Relaxed structures from a DFT study of an O vacancy holding one H in amorphous InGaZnO4 of low density (5.24 g/cm³)

They can include metastable forms and reference structures, such as a clean host or a free molecule. Learned potentials proposed many of the starting structures, and made any amorphous part.

A periodic cell (Ga24HIn24O95Zn24, charge +1), relaxed in r2SCAN:
168
Lattice="13.4899 0 0 0 13.4899 0 0 0 13.4899" pbc="T T T"
O 11.827 0.198 0.024
Ga 0.237 4.162 0.078
O 5.831 7.789 0.108
O 11.624 8.239 0.113
O 10.151 11.191 0.374
O 5.551 0.636 0.512
In 7.599 1.436 0.519
O 9.001 3.122 0.518
Zn 8.311 12.089 0.606
O 2.985 2.1 0.764
O 7.109 10.627 0.756
H 4.933 4.937 0.953
Ga 7.452 7.436 0.953
O 7.715 5.698 1.338
O 0.622 9.133 1.306
O 6.402 3.12 1.407
In 3.745 0.098 1.531
O 8.908 0.193 1.462
O 2.739 6.613 1.514
O 10.689 4.921 1.595
Zn 0.859 6.141 1.686
Zn 2.5 8.613 1.666
O 3.474 10.301 1.725
O 0.725 4.119 1.822
Ga 12.474 8.443 1.757
Zn 10.808 0.481 1.881
Ga 9.682 3.5 2.223
Ga 10.508 10.978 2.22
Ga 7.317 10.149 2.483
O 7.534 8.256 2.611
O 10.927 2.232 2.709
O 12.833 6.866 2.653
In 1.827 2.666 2.753
O 11.308 9.419 2.775
O 11.39 12.403 2.915
In 6.586 4.74 2.961
Ga 11.363 5.83 3.044
O 2.488 0.72 3.066
O 8.964 10.55 3.132
In 3.907 5.73 3.204
Ga 4.231 10.781 3.345
O 4.548 12.628 3.266
O 8.386 3.746 3.473
O 4.199 7.812 3.475
O 5.912 10.023 3.62
O 3.285 3.753 3.666
Zn 9.624 8.695 3.716
Ga 6.005 8.05 3.886
O 0.284 2.141 4.079
Ga 12.035 2.739 4.126
O 10.292 6.902 4.185
O 11.763 4.556 4.349
Ga 3.666 0.342 4.446
O 6.893 6.365 4.475
Zn 11.934 11.793 4.611
O 3.104 10.282 4.676
Zn 8.878 3.525 5.208
O 4.453 1.747 5.333
Zn 3.485 8.483 5.262
O 3.776 5.615 5.402
Zn 8.637 6.573 5.444
O 11.614 1.532 5.482
Ga 3.941 3.573 5.467
O 8.685 8.846 5.637
O 0.092 12.266 5.551
In 0.165 0.826 5.705
O 5.542 8.268 5.739
Zn 2.119 11.452 5.832
O 2.955 13.161 5.996
In 11.582 6.01 6.078
O 11.375 10.673 6.058
O 5.738 3.991 6.224
O 9.679 5.03 6.196
In 5.581 6.103 6.353
Zn 2.003 5.663 6.638
Ga 7.095 8.692 6.649
O 2.514 3.678 6.676
O 2.517 7.667 6.672
Ga 10.222 9.375 6.651
O 8.765 2.575 6.798
O 13.471 5.785 6.793
Zn 10.417 1.399 6.932
Zn 4.312 0.67 7.054
O 10.986 7.78 7.11
Zn 13.1 11.034 7.14
O 7.452 6.886 7.172
O 1.454 10.472 7.324
In 6.748 2.77 7.55
O 6.2 0.717 7.594
O 0.526 1.534 7.553
Ga 9.729 4.152 7.882
Ga 1.777 8.791 7.884
Ga 2.001 2.565 8.02
O 6.487 9.672 8.032
O 10.29 0.034 8.212
O 9.615 10.052 8.273
O 10.979 2.792 8.437
Zn 10.571 11.726 8.414
O 3.445 1.553 8.566
O 10.796 5.523 8.629
Zn 13.408 6.408 8.591
O 5.176 6.504 8.589
O 8.035 4.36 8.69
O 2.072 5.774 8.752
O 0.266 8.306 8.788
O 12.357 11.198 8.895
Zn 12.898 2.287 8.98
Zn 10.456 7.437 8.972
Ga 6.908 0.066 9.145
In 7.172 6.26 9.247
Zn 5.072 9.003 9.172
Ga 3.535 6.646 9.354
O 3.18 8.562 9.371
O 1.122 3.112 9.549
O 5.834 3.089 9.467
In 7.988 9.669 9.525
O 7.659 11.949 9.591
O 8.153 1.317 9.763
O 8.692 7.551 9.811
In 10.25 1.231 9.946
Ga 4.588 1.853 9.958
In 12.726 9.64 10.109
Zn 11.196 4.611 10.248
O 5.42 0.218 10.308
O 13.007 5.597 10.39
In 7.737 3.24 10.528
O 12.23 1.345 10.57
In 1.48 4.85 10.585
O 6.344 8.647 10.554
O 11.141 8.34 10.7
O 9.921 3.214 11.072
O 3.098 6.336 11.188
Zn 2.193 8.348 11.163
Ga 8.507 12.202 11.181
O 10.193 12.868 11.228
O 7.53 5.318 11.371
O 0.349 8.509 11.539
O 8.613 10.341 11.52
O 3.858 2.164 11.637
Zn 8.923 6.75 11.611
O 10.605 5.792 11.902
In 12.397 6.994 11.99
O 12.118 10.708 12.08
O 5.216 10.89 12.064
O 1.627 10.89 12.167
In 5.436 12.94 12.22
Ga 12.612 1.381 12.323
O 6.796 2.627 12.331
Zn 1.532 12.678 12.315
O 0.931 0.91 12.39
O 1.606 3.819 12.389
Ga 2.259 2.136 12.509
In 6.684 9.435 12.46
In 10.272 9.364 12.505
O 7.559 13.053 12.502
Ga 11.229 12.219 12.618
O 3.04 8.582 12.904
In 10.543 4.06 12.993
O 8.525 8.082 13.044
Zn 0.238 9.817 13.033
O 12.355 3.05 13.071
In 3.994 6.791 13.139
In 3.489 10.592 13.155
O 3.381 12.77 13.15
In 7.222 4.473 13.294
O 0.041 5.943 13.361
In 4.892 2.641 13.469
O 4.897 4.881 13.461

A periodic cell (Ga24HIn24O95Zn24, charge +1), relaxed in HSE06:
168
Lattice="13.4899 0 0 0 13.4899 0 0 0 13.4899" pbc="T T T"
O 11.836 0.191 0.018
Ga 0.229 4.157 0.061
O 5.834 7.789 0.076
O 11.619 8.246 0.109
O 10.151 11.197 0.381
O 5.548 0.651 0.496
In 7.586 1.45 0.522
O 8.993 3.132 0.514
Zn 8.307 12.097 0.607
O 2.998 2.114 0.75
O 7.127 10.617 0.766
H 4.936 4.939 0.939
Ga 7.443 7.439 0.936
O 7.696 5.7 1.313
O 0.608 9.147 1.299
O 6.393 3.124 1.385
In 3.753 0.127 1.526
O 8.886 0.211 1.461
O 2.744 6.612 1.518
O 10.675 4.921 1.605
Zn 0.865 6.115 1.682
Ga 12.475 8.442 1.75
Zn 2.478 8.615 1.654
O 3.476 10.286 1.721
O 0.737 4.094 1.796
Zn 10.788 0.478 1.899
Ga 9.662 3.507 2.22
Ga 10.506 10.972 2.22
Ga 7.318 10.133 2.489
O 12.833 6.864 2.637
O 7.511 8.245 2.597
O 10.901 2.24 2.715
In 1.815 2.671 2.779
O 11.319 9.423 2.771
In 6.581 4.753 2.94
O 11.376 12.394 2.926
Ga 11.37 5.83 3.04
O 2.523 0.751 3.069
O 8.967 10.532 3.128
In 3.921 5.72 3.207
O 4.547 12.627 3.233
Ga 4.233 10.78 3.334
O 8.365 3.749 3.466
O 4.213 7.786 3.479
O 5.91 10.018 3.615
O 3.24 3.78 3.689
Zn 9.654 8.703 3.737
Ga 6.007 8.04 3.885
O 0.255 2.121 4.069
Ga 12.018 2.749 4.117
O 10.316 6.902 4.196
O 11.779 4.564 4.343
Ga 3.701 0.34 4.441
O 6.905 6.361 4.474
Zn 11.954 11.764 4.611
O 3.101 10.265 4.65
Zn 8.858 3.537 5.205
Zn 3.487 8.471 5.249
O 4.446 1.759 5.336
O 3.798 5.617 5.407
Zn 8.645 6.575 5.448
O 11.581 1.563 5.485
Ga 3.937 3.582 5.475
O 0.086 12.291 5.561
In 0.091 0.839 5.706
O 5.556 8.26 5.736
O 8.697 8.844 5.652
Zn 2.167 11.434 5.849
O 3.08 13.089 5.984
In 11.58 6.019 6.066
O 11.392 10.644 6.058
O 5.735 3.991 6.246
O 9.694 5.021 6.197
In 5.594 6.097 6.342
Zn 1.996 5.668 6.643
Ga 7.099 8.685 6.648
O 2.513 3.686 6.68
O 2.5 7.672 6.658
Ga 10.228 9.371 6.672
O 8.739 2.577 6.789
O 13.452 5.795 6.793
Zn 10.371 1.396 6.935
Zn 4.341 0.65 7.058
O 10.975 7.767 7.119
Zn 13.12 11.035 7.145
O 7.448 6.877 7.165
O 1.472 10.469 7.329
O 0.54 1.519 7.535
O 6.223 0.72 7.608
In 6.741 2.768 7.552
Ga 9.732 4.144 7.883
Ga 1.786 8.786 7.887
Ga 2.006 2.559 8.008
O 6.501 9.67 8.024
O 10.303 0.032 8.222
O 9.612 10.054 8.284
O 10.97 2.783 8.435
Zn 10.585 11.723 8.43
O 3.455 1.557 8.558
O 10.769 5.514 8.649
Zn 13.408 6.423 8.589
O 5.194 6.483 8.61
O 8.039 4.343 8.694
O 2.088 5.786 8.763
O 0.274 8.317 8.79
O 12.365 11.176 8.899
Zn 12.906 2.256 8.972
Zn 10.425 7.423 8.978
Ga 6.913 0.072 9.163
In 7.186 6.229 9.222
Zn 5.075 9.042 9.178
Ga 3.557 6.645 9.37
O 3.191 8.556 9.366
O 1.118 3.125 9.518
O 5.852 3.065 9.469
In 7.984 9.682 9.528
O 7.658 11.955 9.602
O 8.166 1.306 9.79
O 8.656 7.546 9.811
In 10.256 1.232 9.946
Ga 4.588 1.849 9.956
In 12.71 9.621 10.108
O 5.417 0.216 10.319
Zn 11.19 4.622 10.265
O 13.013 5.609 10.394
In 7.747 3.228 10.531
O 12.225 1.349 10.574
In 1.473 4.849 10.562
O 6.343 8.737 10.564
O 11.133 8.331 10.706
O 9.921 3.212 11.079
O 3.1 6.34 11.194
Zn 2.188 8.335 11.169
Ga 8.508 12.204 11.188
O 10.188 12.877 11.24
O 7.538 5.3 11.37
O 0.337 8.51 11.534
O 8.627 10.347 11.522
O 3.854 2.181 11.627
Zn 8.917 6.745 11.611
O 10.607 5.786 11.921
In 12.393 6.994 11.999
O 12.098 10.706 12.078
O 5.207 10.906 12.115
O 1.631 10.903 12.183
In 5.435 12.941 12.227
Ga 12.615 1.38 12.324
O 6.801 2.63 12.329
Zn 1.558 12.696 12.315
O 0.936 0.925 12.379
O 1.583 3.819 12.357
Ga 2.261 2.152 12.508
In 10.27 9.366 12.505
In 6.684 9.457 12.472
O 7.551 13.045 12.505
Ga 11.223 12.219 12.62
O 3.043 8.584 12.902
In 10.535 4.053 12.996
O 8.527 8.086 13.04
Zn 0.231 9.829 13.02
O 12.343 3.051 13.065
In 3.993 6.8 13.143
In 3.476 10.595 13.168
O 3.385 12.775 13.17
In 7.211 4.471 13.282
O 0.023 5.934 13.365
In 4.893 2.649 13.451
O 4.891 4.888 13.452
